Relaxed point defects in Sr3P2H4 (Pna21)

Each is one defect in a periodic cell, named by the atoms that it adds and removes. Nearby atoms may have rearranged, and its site needn't be the most stable one. Unless it was free, the lattice is the bulk crystal's, which may come from another functional.

Sr in place of one H atom (H63P32Sr49, charge +2, atomic moments summing to 0.2 μB), loosely relaxed in r2SCAN+rVV10:
144
Lattice="7.0953 -8.8667 0 7.0953 8.8667 0 0 0 22.1894" pbc="T T T"
Sr 3.67 -2.165 0.023
Sr 7.24 -0.048 0.015
Sr 3.667 2.261 0.024
Sr 7.221 -4.486 0.08
Sr 10.772 -2.141 0.079
Sr 0.121 -0.051 0.076
Sr 10.776 2.225 0.088
Sr 7.233 4.392 0.066
P 6.142 -6.77 2.018
H 7.503 -6.302 2.016
H 3.938 -4.801 1.987
P 9.686 -4.317 1.994
P 6.132 -2.322 1.974
H 7.484 -1.826 1.98
H 3.961 -0.382 1.99
H 11.038 -0.333 2.008
P 2.611 0.12 1.958
P 9.668 0.111 2.016
P 6.127 2.077 1.962
H 7.478 2.576 1.966
H 3.943 4.058 1.978
P 9.683 4.564 1.992
P 6.142 6.528 2.008
H 7.501 7.004 2.011
Sr 7.252 -4.468 3.972
Sr 3.707 -2.179 3.96
Sr 10.802 -2.179 3.976
Sr 0.166 -0.041 3.974
Sr 7.246 -0.038 3.964
Sr 3.705 2.261 3.955
Sr 10.797 2.261 3.978
Sr 7.256 4.389 3.97
H 8.393 -6.665 4.793
H 4.835 -4.411 4.795
H 8.376 -2.23 4.795
H 4.827 0.017 4.788
H 11.937 0.014 4.794
H 8.373 2.205 4.798
H 4.844 4.438 4.792
H 8.392 6.638 4.797
H 7.291 -4.44 6.473
H 3.743 -2.192 6.465
H 10.832 -2.21 6.47
H 0.209 -0.013 6.471
H 7.281 -0.005 6.472
H 3.744 2.223 6.464
H 10.827 2.236 6.471
H 7.291 4.424 6.476
Sr 8.405 -6.665 7.279
Sr 4.85 -4.417 7.279
Sr 8.4 -2.23 7.279
Sr 4.848 0.018 7.274
Sr 11.949 0.014 7.273
Sr 8.403 2.213 7.288
Sr 4.854 4.446 7.275
Sr 8.411 6.644 7.284
P 5.912 -6.637 9.162
P 9.466 -4.459 9.182
P 5.893 -2.184 9.187
P 2.368 -0.016 9.224
P 9.453 -0.023 9.177
P 5.895 2.233 9.204
P 9.468 4.434 9.191
P 5.91 6.68 9.177
H 7.27 -6.637 9.635
H 7.26 -2.197 9.637
H 10.815 -0.031 9.641
H 3.735 4.42 9.639
H 7.273 6.704 9.638
H 3.732 -4.449 9.66
H 3.745 -0.013 9.651
H 7.261 2.249 9.658
Sr 6.957 -4.405 11.032
Sr 6.964 0.015 11.016
Sr 10.524 2.172 11.049
Sr 6.975 4.49 11.038
Sr 3.422 -2.233 11.082
Sr 10.517 -2.243 11.065
Sr 14.031 0.041 11.081
Sr 3.389 2.202 11.058
H 10.236 4.632 12.878
P 4.531 -4.587 13.003
P 8.09 -2.201 13.006
H 6.736 1.942 12.98
P 8.096 2.425 13.028
H 6.692 6.26 13.011
H 6.639 -7.048 13.055
P 7.976 -6.521 13.057
H 10.287 -4.042 13.088
H 6.698 -2.561 13.059
P 11.575 -0.126 13.109
H 10.264 0.47 13.087
P 4.538 4.307 13.083
P 8.032 6.782 13.094
H 3.206 0.399 13.215
P 4.519 -0.167 13.393
Sr 7.321 0.095 14.71
Sr 3.263 -2.645 14.913
Sr 3.139 2.411 14.907
Sr 6.926 4.521 15.022
Sr 6.841 -4.391 15.091
Sr 10.484 -2.258 15.071
Sr 13.989 0.038 15.05
Sr 10.565 2.246 15.116
H 5.866 -6.686 15.885
H 9.311 -4.407 15.901
H 9.2 4.317 15.901
H 5.787 6.67 15.9
H 9.389 -0.006 15.979
H 2.223 0.138 16.026
H 6.278 -1.645 16.275
H 6.199 1.667 16.325
Sr 4.526 -0.044 16.668
H 3.428 -2.09 17.406
H 3.568 2.154 17.395
H 6.864 4.515 17.529
H 7.026 -4.524 17.559
H 10.463 -2.243 17.583
H 13.876 0.008 17.577
H 10.42 2.146 17.607
Sr 5.722 -6.576 18.371
Sr 9.342 -4.429 18.417
Sr 9.415 4.404 18.357
Sr 5.763 6.672 18.415
Sr 5.828 -2.619 18.532
Sr 9.484 -0.025 18.471
Sr 1.924 -0.008 18.551
Sr 5.869 2.543 18.609
P 4.824 -0.02 20.009
P 8.258 -6.628 20.316
P 8.286 -2.237 20.275
P 11.87 0.034 20.315
P 8.319 2.186 20.276
P 8.265 6.582 20.301
P 4.678 -4.492 20.419
P 4.68 4.534 20.365
H 3.471 0.025 20.499
H 6.892 -6.674 20.757
H 10.412 -4.351 20.82
H 6.96 -2.239 20.833
H 10.525 0.042 20.831
H 10.405 4.418 20.847
H 6.911 6.603 20.79
H 6.998 2.15 20.854

P in place of one Sr atom (H64P33Sr47, charge +1), loosely relaxed in r2SCAN+rVV10:
144
Lattice="7.0953 -8.8667 0 7.0953 8.8667 0 0 0 22.1894" pbc="T T T"
Sr 7.227 4.388 0.045
H 4.074 4.468 1.438
P 9.81 -4.387 1.893
P 2.511 0.007 1.914
P 9.621 0.09 1.919
H 10.962 -0.426 2.003
H 3.895 0.357 2.017
P 6.141 2.06 1.975
H 7.56 2.276 1.988
H 11.001 3.861 2.016
P 6.196 6.648 1.979
H 7.572 7.067 1.994
P 9.737 4.539 2.087
H 7.478 -6.776 2.222
P 6.14 -6.285 2.177
P 6.107 -2.602 2.168
H 7.45 -2.093 2.199
P 6.569 -4.435 3.363
Sr 3.56 -1.989 3.939
Sr 10.655 2.069 3.94
H 5.303 -4.448 4.042
Sr 10.736 -2.258 3.983
Sr 3.614 2.308 3.976
Sr 7.199 4.389 3.97
Sr 0.112 -0.042 4.068
Sr 7.222 0.014 4.057
H 4.783 0.038 4.768
H 11.864 0.015 4.764
H 8.332 2.177 4.807
H 4.84 4.443 4.789
H 8.325 6.679 4.802
H 8.643 -1.676 4.944
H 1.55 1.62 4.953
H 3.773 -2.368 6.343
H 10.864 2.39 6.349
H 7.293 4.419 6.444
H 10.883 -2.263 6.476
H 7.171 0.075 6.511
H 3.78 2.299 6.47
H 7.154 8.783 6.506
H 7.236 -4.438 6.673
Sr 8.371 -6.64 7.283
Sr 8.371 -2.242 7.284
Sr 11.907 -0.026 7.33
Sr 4.813 0.059 7.32
Sr 8.37 2.227 7.343
Sr 4.836 4.45 7.327
Sr 8.368 6.622 7.331
Sr 4.891 -4.415 7.432
P 5.867 -6.66 9.231
P 9.445 -4.451 9.197
P 5.868 -2.155 9.23
P 2.333 -0.023 9.179
P 9.428 -0.013 9.183
P 5.893 2.253 9.216
P 9.439 4.417 9.226
P 5.895 6.662 9.216
H 7.242 -6.624 9.654
H 3.691 -4.462 9.73
H 7.243 -2.171 9.652
H 3.689 -0.034 9.661
H 10.782 -0.02 9.67
H 7.249 2.237 9.697
H 3.698 4.407 9.703
H 7.252 6.7 9.694
Sr 6.953 -4.389 11.112
Sr 10.489 -2.254 11.104
Sr 3.393 -2.242 11.124
Sr 6.941 0.047 11.119
Sr 14.04 0.039 11.119
Sr 3.392 2.183 11.104
Sr 10.49 2.171 11.127
Sr 6.942 4.476 11.125
H 6.697 -7.022 13.085
P 8.049 -6.524 13.094
P 4.503 -4.556 13.094
H 10.245 -4.048 13.084
H 6.7 -2.589 13.079
P 8.05 -2.087 13.094
P 4.496 -0.116 13.099
P 11.594 -0.129 13.097
H 3.148 0.391 13.088
H 10.243 0.371 13.094
H 6.696 1.844 13.093
P 8.046 2.343 13.105
P 4.496 4.308 13.097
H 10.25 4.814 13.083
H 6.697 6.276 13.093
P 8.047 6.776 13.106
Sr 6.948 -4.384 15.04
Sr 3.397 -2.265 15.043
Sr 10.492 -2.264 15.044
Sr 6.942 0.05 15.046
Sr 14.037 0.047 15.046
Sr 3.393 2.171 15.045
Sr 10.492 2.175 15.041
Sr 6.941 4.48 15.051
H 5.812 -6.634 15.901
H 9.366 -4.448 15.91
H 5.812 -2.2 15.902
H 2.263 -0.018 15.907
H 9.361 -0.012 15.9
H 5.803 2.234 15.91
H 9.361 4.419 15.903
H 5.806 6.663 15.91
H 6.933 -4.421 17.571
H 3.381 -2.235 17.574
H 10.472 -2.214 17.583
H 6.929 0.018 17.575
H 14.021 0.005 17.578
H 3.371 2.188 17.586
H 10.479 2.207 17.572
H 6.934 4.444 17.582
Sr 5.824 -6.631 18.362
Sr 9.375 -4.445 18.37
Sr 5.821 -2.213 18.367
Sr 2.271 -0.027 18.367
Sr 9.369 0.004 18.36
Sr 5.808 2.221 18.375
Sr 9.374 4.424 18.368
Sr 5.812 6.66 18.375
P 8.309 -6.681 20.278
P 4.797 -4.426 20.309
P 8.319 -2.205 20.268
P 4.771 -0.025 20.304
P 11.871 0.048 20.302
P 8.318 2.223 20.287
P 4.773 4.445 20.281
P 8.315 6.612 20.298
H 6.945 -6.653 20.743
H 6.955 -2.217 20.732
H 6.95 2.242 20.733
H 10.518 4.457 20.74
H 6.948 6.555 20.743
H 10.515 -4.424 20.77
H 3.408 0.003 20.765
H 10.507 0.007 20.757
Sr 7.398 -4.434 22.121
Sr 0.198 -0.065 22.1
Sr 7.3 0.025 22.112
Sr 10.776 2.251 22.147
Sr 3.693 -2.23 22.177
Sr 10.813 -2.186 22.182
Sr 3.712 2.225 22.184

P in place of one Sr atom (H64P33Sr47, charge +3), loosely relaxed in r2SCAN+rVV10:
144
Lattice="7.0953 -8.8667 0 7.0953 8.8667 0 0 0 22.1894" pbc="T T T"
Sr 7.333 -0.059 0.01
Sr 7.188 -4.465 0.068
Sr 3.728 -2.235 0.084
Sr 3.699 2.346 0.093
Sr 7.169 4.315 0.083
Sr 0.068 -0.078 0.206
H 3.904 -4.801 1.916
P 9.67 -4.31 1.946
P 6.157 -2.308 1.935
H 11.049 -0.378 1.939
P 9.698 0.119 1.94
P 6.135 2.048 1.928
P 9.646 4.559 1.945
P 6.14 -6.735 1.969
H 7.511 -6.292 1.99
H 7.527 -1.868 1.96
H 3.957 -0.38 1.984
P 2.608 0.122 1.951
H 7.493 2.527 1.961
H 3.942 4.11 2.02
P 6.143 6.511 1.964
H 7.519 6.93 2.042
Sr 7.254 -4.457 3.984
Sr 3.708 -2.184 3.978
Sr 10.801 -2.184 3.962
Sr 0.165 -0.025 4.008
Sr 7.26 -0.041 3.971
Sr 3.71 2.24 3.983
Sr 10.8 2.259 3.961
Sr 7.251 4.39 3.985
H 8.384 -6.661 4.762
H 4.83 -4.408 4.753
H 8.379 -2.23 4.756
H 4.839 0.006 4.762
H 11.932 0.014 4.755
H 8.373 2.201 4.751
H 4.831 4.431 4.753
H 8.38 6.637 4.762
H 7.288 -4.442 6.442
H 3.74 -2.203 6.441
H 10.834 -2.213 6.432
H 7.291 -0.012 6.439
H 3.743 2.219 6.443
H 10.832 2.236 6.431
H 7.292 4.421 6.443
H 0.199 -0.009 6.452
Sr 8.403 -6.665 7.289
Sr 4.857 -4.416 7.288
Sr 8.398 -2.232 7.287
Sr 4.863 0.01 7.294
Sr 11.942 0.013 7.284
Sr 8.398 2.208 7.289
Sr 4.857 4.44 7.284
Sr 8.404 6.641 7.292
P 5.91 -6.629 9.166
P 9.459 -4.465 9.168
P 5.911 -2.197 9.193
P 2.372 -0.016 9.182
P 9.443 -0.02 9.16
P 5.907 2.237 9.184
P 9.463 4.427 9.178
P 5.909 6.667 9.163
H 7.273 -6.621 9.63
H 3.731 -4.453 9.64
H 7.275 -2.178 9.649
H 3.735 -0.016 9.646
H 10.803 -0.029 9.631
H 7.27 2.238 9.647
H 3.727 4.406 9.628
H 7.271 6.665 9.627
Sr 10.493 -2.254 11.038
Sr 14.056 0.027 11.014
Sr 10.496 2.177 11.039
Sr 6.981 -4.407 11.062
Sr 3.427 -2.242 11.065
Sr 6.954 0.039 11.088
Sr 3.423 2.199 11.063
Sr 6.972 4.473 11.057
H 6.659 -6.823 13.016
H 6.689 -2.586 13.043
P 11.558 -0.123 13.011
H 10.21 0.381 12.996
H 6.676 1.873 13.05
P 4.553 4.397 13.049
H 10.295 4.694 12.981
P 8.074 -6.584 13.104
P 4.557 -4.65 13.067
H 10.272 -4.046 13.055
P 8.042 -2.093 13.059
H 3.063 0.365 13.095
P 8.04 2.333 13.06
H 6.778 6.262 13.092
P 8.116 6.803 13.106
P 4.418 -0.108 13.191
Sr 13.904 0.055 14.806
Sr 3.508 -2.498 14.948
Sr 7.002 -4.374 14.991
Sr 10.449 -2.212 14.991
Sr 6.91 0.045 15.024
Sr 10.432 2.118 15.002
Sr 3.488 2.354 14.955
Sr 6.978 4.482 15.005
H 9.358 -4.362 15.831
H 9.338 4.306 15.842
H 5.885 -2.25 15.87
H 9.325 -0.024 15.914
H 5.871 2.293 15.877
H 5.786 -6.875 15.98
H 5.821 6.891 15.957
H 3.447 -2.47 17.383
H 3.427 2.408 17.395
H 6.897 -4.49 17.545
H 10.435 -2.255 17.551
H 6.811 0.012 17.589
H 10.425 2.225 17.565
H 6.899 4.521 17.566
H 2.178 0.048 17.873
Sr 9.351 -4.454 18.272
Sr 5.715 -2.189 18.33
Sr 5.722 2.219 18.335
Sr 9.342 4.425 18.28
Sr 5.68 6.579 18.35
Sr 5.675 -6.541 18.358
Sr 9.284 -0.02 18.368
H 0.251 0.009 18.65
P 1.717 0.018 19.207
P 4.038 0.034 19.971
P 8.489 6.942 20.144
P 8.442 -6.927 20.178
P 11.904 0.016 20.221
P 4.74 -4.385 20.288
P 8.245 -2.312 20.255
P 8.246 2.246 20.255
P 4.748 4.433 20.276
H 7.024 -7.104 20.394
H 7.067 7.07 20.356
H 10.478 -4.308 20.716
H 6.886 -2.276 20.737
H 10.544 0.035 20.704
H 6.887 2.17 20.735
H 10.469 4.378 20.728
H 3.583 0.054 21.327
Sr 10.774 -2.175 22.186
Sr 10.774 2.254 22.187

P in place of one Sr atom (H64P33Sr47, charge -1), loosely relaxed in r2SCAN+rVV10:
144
Lattice="7.0953 -8.8667 0 7.0953 8.8667 0 0 0 22.1894" pbc="T T T"
Sr 10.82 -2.243 0.018
Sr 0.19 -0.074 0.03
Sr 3.76 2.207 0.039
Sr 10.815 2.223 0.047
Sr 3.68 -2.251 0.051
Sr 7.266 4.336 0.062
Sr 7.35 -4.644 0.224
H 4.151 4.389 1.553
P 9.861 -4.393 1.935
P 2.658 0.045 1.946
P 9.632 0.013 1.908
P 6.083 -6.883 1.981
H 3.97 -4.956 2.045
H 3.993 -0.493 1.998
H 11.008 -0.41 1.957
P 6.199 2.008 1.956
H 7.554 2.492 1.99
P 9.743 4.489 1.973
P 6.177 6.481 1.982
H 7.486 7.082 1.994
H 7.361 -1.75 2.135
P 6.245 -2.622 2.437
H 6.812 -5.788 2.562
Sr 3.696 2.273 3.937
Sr 3.575 -2.179 4.047
Sr 10.799 -2.176 3.957
Sr 0.193 -0.037 3.969
Sr 10.694 2.036 3.974
Sr 7.405 4.4 4.042
Sr 7.303 0.049 4.056
P 6.689 -3.128 4.551
H 12.052 -0.09 4.725
H 8.289 2.183 4.743
H 4.824 0.023 4.761
H 4.909 4.419 4.782
H 8.302 6.695 4.776
H 1.541 1.739 4.937
H 6.008 -2.013 5.201
H 9.481 -0.384 5.438
H 9.824 4.468 5.51
H 11.003 2.173 6.439
H 10.837 -2.381 6.451
H 3.71 -2.096 6.521
H 0.134 -0.139 6.515
H 7.161 0.103 6.525
H 3.774 2.222 6.504
H 7.201 4.367 6.521
Sr 4.651 -4.392 7.179
Sr 8.464 -1.987 7.175
Sr 11.875 -0.081 7.17
Sr 8.499 2.226 7.17
Sr 8.411 6.502 7.22
Sr 8.451 -6.888 7.281
Sr 4.844 0.019 7.252
Sr 4.85 4.384 7.253
P 5.903 -6.63 9.066
P 9.352 -4.463 9.085
P 5.929 -2.242 9.082
P 2.362 -0.108 9.206
P 9.465 -0.008 9.211
P 5.918 2.21 9.196
P 9.462 4.369 9.227
P 5.885 6.626 9.177
H 7.289 -2.298 9.548
H 3.643 4.391 9.478
H 7.241 -6.609 9.603
H 3.735 -0.085 9.637
H 10.844 -0.058 9.616
H 7.296 2.22 9.611
H 7.257 6.646 9.61
H 3.74 -4.503 9.653
Sr 6.943 -4.431 11.03
Sr 10.5 -2.306 11.049
Sr 6.964 -0.002 11.047
Sr 14.041 0.005 11.036
Sr 3.415 2.163 11.045
Sr 3.433 -2.299 11.081
Sr 10.53 2.146 11.077
Sr 6.959 4.436 11.076
H 6.741 -7.104 13.045
H 3.194 0.369 13.034
P 8.068 -6.546 13.051
P 4.536 -4.601 13.078
H 10.273 -4.061 13.07
H 6.737 -2.675 13.056
P 8.068 -2.126 13.059
P 4.531 -0.166 13.065
P 11.62 -0.175 13.063
H 10.286 0.367 13.061
H 6.747 1.771 13.058
P 8.082 2.311 13.083
P 4.512 4.263 13.069
H 10.285 4.776 13.063
H 6.74 6.214 13.062
P 8.073 6.758 13.069
Sr 6.971 -4.425 15.037
Sr 3.42 -2.299 15.038
Sr 10.509 -2.303 15.037
Sr 6.967 0.005 15.031
Sr 14.058 0.012 15.034
Sr 3.413 2.125 15.032
Sr 10.518 2.131 15.047
Sr 6.967 4.443 15.039
H 5.841 -6.673 15.9
H 9.387 -4.496 15.899
H 5.835 -2.243 15.893
H 2.286 -0.058 15.893
H 9.388 -0.058 15.894
H 5.827 2.19 15.883
H 9.392 4.382 15.892
H 5.825 6.624 15.893
H 6.95 -4.461 17.546
H 6.949 -0.04 17.546
H 6.965 4.401 17.55
H 3.403 -2.273 17.552
H 10.475 -2.273 17.557
H 14.047 -0.032 17.552
H 3.397 2.139 17.552
H 10.503 2.166 17.561
Sr 5.847 -6.669 18.415
Sr 9.379 -4.494 18.416
Sr 5.843 -2.263 18.406
Sr 2.289 -0.06 18.407
Sr 9.381 -0.074 18.399
Sr 5.832 2.174 18.382
Sr 9.406 4.383 18.403
Sr 5.839 6.619 18.397
P 8.344 -6.717 20.292
P 4.832 -4.439 20.344
P 8.299 -2.311 20.338
P 4.801 -0.064 20.306
P 11.876 -0.02 20.28
P 8.339 2.163 20.257
P 4.803 4.396 20.253
P 8.34 6.578 20.293
H 6.975 2.201 20.712
H 6.988 -6.703 20.768
H 10.552 -4.472 20.761
H 6.939 -2.39 20.804
H 3.444 -0.012 20.777
H 10.52 -0.008 20.761
H 10.552 4.4 20.768
H 6.983 6.551 20.767
Sr 7.335 -0.009 22.135

P in place of one Sr atom (H64P33Sr47, charge -3), loosely relaxed in r2SCAN+rVV10:
144
Lattice="7.0953 -8.8667 0 7.0953 8.8667 0 0 0 22.1894" pbc="T T T"
Sr 10.768 -2.201 0.01
Sr 10.76 2.262 0.011
Sr 7.216 4.361 0.009
P 6.113 -6.789 2.039
H 7.44 -6.236 1.986
H 3.906 -4.829 2.015
P 6.103 -2.348 2.045
H 7.43 -1.789 2
H 3.888 -0.389 2.006
H 10.983 -0.406 1.994
P 9.65 0.136 2.042
P 6.11 2.07 2.04
H 7.446 2.605 2.027
H 3.878 4 1.959
H 7.412 7.09 1.962
P 9.655 -4.299 2.05
P 2.548 0.132 2.056
P 9.664 4.57 2.05
P 6.106 6.493 2.051
Sr 7.231 -4.493 3.973
Sr 3.688 -2.159 3.974
Sr 10.785 -2.161 3.977
Sr 0.133 -0.062 3.961
Sr 7.232 -0.058 3.974
Sr 3.688 2.275 3.97
Sr 10.789 2.271 3.974
Sr 7.239 4.376 3.981
H 8.379 -2.236 4.85
H 11.919 0.019 4.849
H 8.377 -6.665 4.851
H 4.827 -4.416 4.853
H 4.825 0.019 4.853
H 8.379 2.199 4.852
H 4.833 4.451 4.854
H 8.378 6.628 4.853
H 7.282 -4.448 6.491
H 3.735 -2.197 6.497
H 10.833 -2.196 6.495
H 0.187 -0.014 6.485
H 7.281 -0.013 6.495
H 3.737 2.237 6.494
H 10.83 2.237 6.494
H 7.286 4.421 6.497
Sr 8.393 -6.662 7.332
Sr 4.85 -4.415 7.336
Sr 8.392 -2.233 7.332
Sr 4.847 0.024 7.336
Sr 11.948 0.022 7.333
Sr 8.391 2.202 7.334
Sr 4.849 4.458 7.338
Sr 8.393 6.638 7.334
P 5.902 -6.623 9.211
P 9.451 -4.454 9.208
P 5.902 -2.19 9.205
P 2.349 -0.017 9.206
P 9.45 -0.022 9.198
P 5.905 2.257 9.212
P 9.451 4.407 9.208
P 5.907 6.687 9.212
H 7.256 -6.601 9.694
H 3.708 -4.484 9.694
H 7.254 -2.167 9.693
H 3.701 -0.039 9.696
H 10.806 -0.042 9.678
H 7.257 2.282 9.699
H 3.709 4.394 9.694
H 7.26 6.724 9.698
Sr 6.972 -4.375 11.17
Sr 3.405 -2.266 11.152
Sr 10.513 -2.254 11.162
Sr 6.962 0.06 11.153
Sr 14.063 0.074 11.193
Sr 10.506 2.146 11.164
Sr 3.415 2.158 11.167
Sr 6.982 4.511 11.179
P 4.523 -0.147 13.038
P 4.521 4.351 13.046
H 10.26 4.763 13.047
P 8.073 -6.482 13.112
P 4.514 -4.607 13.061
H 10.262 -4.031 13.123
H 6.769 -2.628 13.125
P 8.096 -2.073 13.069
P 11.626 -0.133 13.107
H 10.292 0.41 13.149
H 6.759 1.796 13.095
P 8.082 2.365 13.091
P 8.084 6.815 13.109
H 6.774 -7.097 13.186
H 3.219 0.449 13.152
H 6.795 6.178 13.175
Sr 3.464 -2.437 15.116
Sr 6.923 0.018 15.086
Sr 6.827 -4.365 15.203
Sr 10.553 -2.248 15.195
Sr 10.566 2.154 15.201
Sr 3.435 2.376 15.152
Sr 6.822 4.369 15.212
Sr 14.029 0.009 15.25
H 2.646 -0.038 15.389
H 5.925 -2.105 15.842
H 5.899 2.113 15.847
H 5.916 -6.559 15.903
H 9.179 -4.359 15.868
H 9.33 -0.016 15.862
H 9.178 4.354 15.869
H 5.912 6.565 15.908
P 2.561 -0.034 16.836
H 4.382 -3.902 16.949
H 4.362 3.889 16.943
H 12.197 0.014 17.052
H 10.387 -2.248 17.648
H 7.005 0.006 17.563
H 10.37 2.235 17.647
H 6.99 -4.358 17.673
H 6.981 4.365 17.678
Sr 5.718 -2.158 18.326
Sr 5.726 2.172 18.335
Sr 5.721 -6.554 18.379
Sr 9.355 -4.434 18.379
Sr 9.468 -0.01 18.354
Sr 9.359 4.424 18.376
Sr 5.737 6.59 18.392
H 3.358 -0.066 20.205
P 8.201 -6.656 20.301
P 8.302 -2.223 20.298
P 8.293 2.18 20.298
P 8.202 6.602 20.33
P 4.7 -4.368 20.371
P 4.78 0.018 20.373
P 11.811 0.026 20.389
P 4.702 4.411 20.371
H 6.916 -2.228 20.688
H 6.911 2.189 20.703
H 6.865 -6.476 20.812
H 10.425 -4.456 20.804
H 10.437 0.017 20.818
H 10.423 4.511 20.807
H 6.863 6.449 20.843
Sr 0.136 -0.016 22.098
Sr 7.191 -0.036 22.147
Sr 3.61 2.184 22.143
Sr 7.225 -4.423 22.184
Sr 3.606 -2.128 22.161

P in place of one Sr atom (H64P33Sr47, charge +2, atomic moments summing to 0.4 μB), loosely relaxed in r2SCAN+rVV10:
144
Lattice="7.0953 -8.8667 0 7.0953 8.8667 0 0 0 22.1894" pbc="T T T"
Sr 7.206 -4.481 0.034
Sr 3.719 -2.222 0.044
Sr 10.772 2.255 -0.002
Sr 7.199 4.36 0.038
Sr 3.695 2.327 0.051
Sr 0.093 -0.07 0.159
H 3.912 -4.809 1.936
P 6.153 -2.323 1.939
H 11.035 -0.384 1.948
P 6.135 2.065 1.933
H 7.486 2.567 1.945
P 6.142 -6.753 1.976
H 7.502 -6.28 1.987
P 9.676 -4.31 1.959
H 7.511 -1.849 1.958
H 3.948 -0.395 1.972
P 2.607 0.128 1.958
P 9.687 0.124 1.951
H 3.94 4.083 2.002
P 9.659 4.565 1.962
P 6.147 6.523 1.97
H 7.516 6.966 2.036
Sr 7.254 -4.461 3.967
Sr 3.713 -2.18 3.964
Sr 10.802 -2.18 3.956
Sr 0.165 -0.03 3.993
Sr 7.254 -0.04 3.957
Sr 3.714 2.25 3.966
Sr 10.8 2.261 3.955
Sr 7.251 4.387 3.966
H 8.388 -6.663 4.77
H 4.835 -4.411 4.765
H 8.381 -2.228 4.766
H 4.839 0.011 4.769
H 11.934 0.015 4.767
H 8.376 2.201 4.763
H 4.836 4.439 4.764
H 8.384 6.64 4.771
H 7.29 -4.443 6.444
H 3.742 -2.202 6.444
H 10.834 -2.211 6.439
H 7.289 -0.012 6.442
H 3.743 2.223 6.444
H 10.832 2.235 6.439
H 7.293 4.422 6.444
H 0.199 -0.009 6.455
Sr 8.403 -6.664 7.284
Sr 4.858 -4.416 7.284
Sr 8.396 -2.232 7.283
Sr 4.861 0.012 7.287
Sr 11.943 0.014 7.281
Sr 8.395 2.208 7.284
Sr 4.858 4.442 7.28
Sr 8.404 6.641 7.286
P 5.91 -6.629 9.168
P 9.46 -4.465 9.169
P 5.908 -2.197 9.19
P 2.369 -0.016 9.182
P 9.441 -0.021 9.16
P 5.904 2.238 9.183
P 9.462 4.426 9.177
P 5.908 6.67 9.165
H 7.272 -6.621 9.632
H 3.729 -4.454 9.641
H 7.271 -2.174 9.649
H 3.732 -0.018 9.644
H 10.801 -0.033 9.63
H 7.266 2.238 9.647
H 3.727 4.403 9.631
H 7.271 6.672 9.629
Sr 10.493 -2.253 11.049
Sr 14.055 0.031 11.032
Sr 10.495 2.172 11.045
Sr 6.981 -4.404 11.071
Sr 3.423 -2.242 11.076
Sr 6.949 0.041 11.093
Sr 3.419 2.193 11.076
Sr 6.97 4.477 11.064
H 6.66 -6.86 13.024
H 6.697 -2.595 13.039
P 8.045 -2.09 13.047
P 11.569 -0.128 13.024
H 10.23 0.4 13.011
H 6.69 1.848 13.046
P 8.043 2.338 13.047
H 10.284 4.706 12.978
P 8.067 -6.574 13.104
P 4.544 -4.644 13.061
H 10.263 -4.044 13.055
H 3.069 0.38 13.089
P 4.54 4.387 13.05
H 6.778 6.245 13.097
P 8.107 6.805 13.108
P 4.417 -0.111 13.184
Sr 13.922 0.057 14.856
Sr 6.973 -4.371 15.01
Sr 3.503 -2.505 14.97
Sr 10.442 -2.217 15.009
Sr 6.911 0.039 15.036
Sr 10.426 2.124 15.019
Sr 3.482 2.358 14.988
Sr 6.954 4.465 15.021
H 9.306 -4.347 15.823
H 9.29 4.295 15.83
H 5.906 -2.208 15.853
H 9.325 -0.024 15.909
H 5.898 2.249 15.859
H 5.812 6.866 15.949
H 5.781 -6.835 15.965
H 3.629 -2.76 17.335
H 3.601 2.686 17.343
H 6.891 -4.465 17.543
H 10.439 -2.245 17.546
H 6.827 0.01 17.587
H 10.428 2.211 17.556
H 6.888 4.492 17.556
H 2.089 0.023 17.78
Sr 9.345 -4.433 18.294
Sr 5.729 -2.194 18.349
Sr 9.336 4.398 18.301
Sr 5.691 -6.531 18.375
Sr 9.292 -0.02 18.38
Sr 5.733 2.219 18.354
Sr 5.7 6.57 18.368
H 0.214 -0.002 18.666
P 1.689 0.003 19.179
P 4.091 0.024 19.951
P 8.414 -6.83 20.176
P 11.889 0.018 20.225
P 8.446 6.813 20.157
P 4.741 -4.399 20.314
P 8.261 -2.286 20.272
P 8.258 2.225 20.272
P 4.746 4.448 20.302
H 7.014 -7.065 20.425
H 7.042 7.018 20.402
H 10.47 -4.332 20.732
H 6.897 -2.269 20.74
H 10.532 0.032 20.721
H 6.895 2.183 20.74
H 10.463 4.404 20.742
H 3.524 0.05 21.264
Sr 10.772 -2.174 22.186
Sr 7.295 -0.051 22.181
